Relaxed point defects in KAgCO3 (Ibca)

Each is one defect in a periodic cell, named by the atoms that it adds and removes. Nearby atoms may have rearranged, and its site needn't be the most stable one. Unless it was free, the lattice is the bulk crystal's, which may come from another functional.

O in place of one C atom (Ag16C15K16O49, charge -4), loosely relaxed in r2SCAN:
96
Lattice="-2.8428 -2.941 10.2894 -11.3713 0 0 -5.6857 -11.7639 0" pbc="T T T"
Ag -9.761 -7.952 0.001
Ag -7.278 -3.79 0.006
Ag -4.617 -5.125 0.094
Ag -12.421 -6.598 0.199
Ag -4.514 -8.171 0.27
O -14.93 -11.156 1.91
O -9.35 -11.117 1.945
O -13.405 -9.46 1.937
O -2.043 -3.605 1.939
O -4.869 -2.282 1.939
O -6.486 -0.678 1.948
O -7.79 -9.458 1.964
O -3.621 -5.245 1.991
O -10.575 -2.289 1.963
O -0.869 -0.733 1.959
O -10.532 -8.189 2.08
O -12.056 -6.515 2.233
O -6.386 -6.476 2.174
O -7.799 -3.429 2.158
O -4.877 -8.152 2.293
O -9.4 -5.048 2.26
C -14.16 -10.321 2.551
C -8.576 -10.279 2.585
C -2.842 -4.404 2.584
C -11.423 -1.534 2.582
C -5.68 -1.483 2.564
C -11.277 -7.4 2.78
C -8.551 -4.265 2.812
C -5.622 -7.233 2.863
K -5.699 -10.372 3.519
K -11.37 -10.321 3.646
K -8.452 -7.29 3.741
K -5.688 -4.362 3.733
K -2.85 -1.432 3.702
O -14.14 -10.356 3.821
K -14.157 -7.395 3.761
K -11.398 -4.36 3.781
O -5.666 -1.479 3.842
K -8.578 -1.39 3.759
O -8.599 -10.292 3.857
O -2.841 -4.348 3.865
O -11.458 -1.568 3.856
O -11.273 -7.485 4.059
O -5.553 -7.126 4.135
O -8.435 -4.28 4.1
O -17.028 -10.366 5.888
O -11.709 -10.507 6.147
O -8.56 -13.329 6.312
O -14.209 -7.18 6.314
O -14.176 -13.314 6.366
O -8.607 -7.212 6.361
O -11.399 -4.334 6.358
O -5.694 -4.322 6.355
K -11.375 -13.269 6.481
K -14.504 -10.348 6.536
K -14.229 -4.414 6.507
K -17.05 -12.847 6.562
K -8.113 -10.261 6.641
K -5.705 -7.854 6.643
K -8.531 -4.35 6.597
K -11.405 -7.466 6.7
C -11.439 -10.49 7.406
C -14.16 -13.293 7.643
C -8.546 -13.3 7.593
C -14.29 -7.294 7.59
C -8.614 -7.142 7.643
C -5.67 -4.384 7.626
C -11.413 -4.344 7.631
O -10.486 -9.773 7.853
O -19.068 -14.065 8.21
O -9.369 -12.519 8.205
O -12.18 -11.259 8.174
O -13.608 -8.183 8.206
O -15.097 -6.469 8.212
O -9.361 -6.265 8.233
O -12.229 -5.157 8.234
O -6.468 -5.196 8.239
O -13.338 -14.098 8.258
O -14.953 -12.5 8.268
O -7.872 -7.965 8.306
O -4.837 -3.602 8.255
O -10.621 -3.54 8.273
O -16.016 -9.613 8.595
O -17.808 -11.183 8.724
O -6.042 -9.757 8.696
Ag -18.465 -13.943 10.215
Ag -12.775 -13.891 10.245
Ag -15.666 -12.458 10.216
Ag -9.994 -12.451 10.225
Ag -10.105 -9.496 10.222
Ag -12.511 -8.118 10.214
Ag -15.671 -6.703 10.212
Ag -7.13 -5.129 10.218
Ag -4.242 -3.732 10.239
Ag -12.766 -5.188 10.261
Ag -9.981 -3.742 10.251
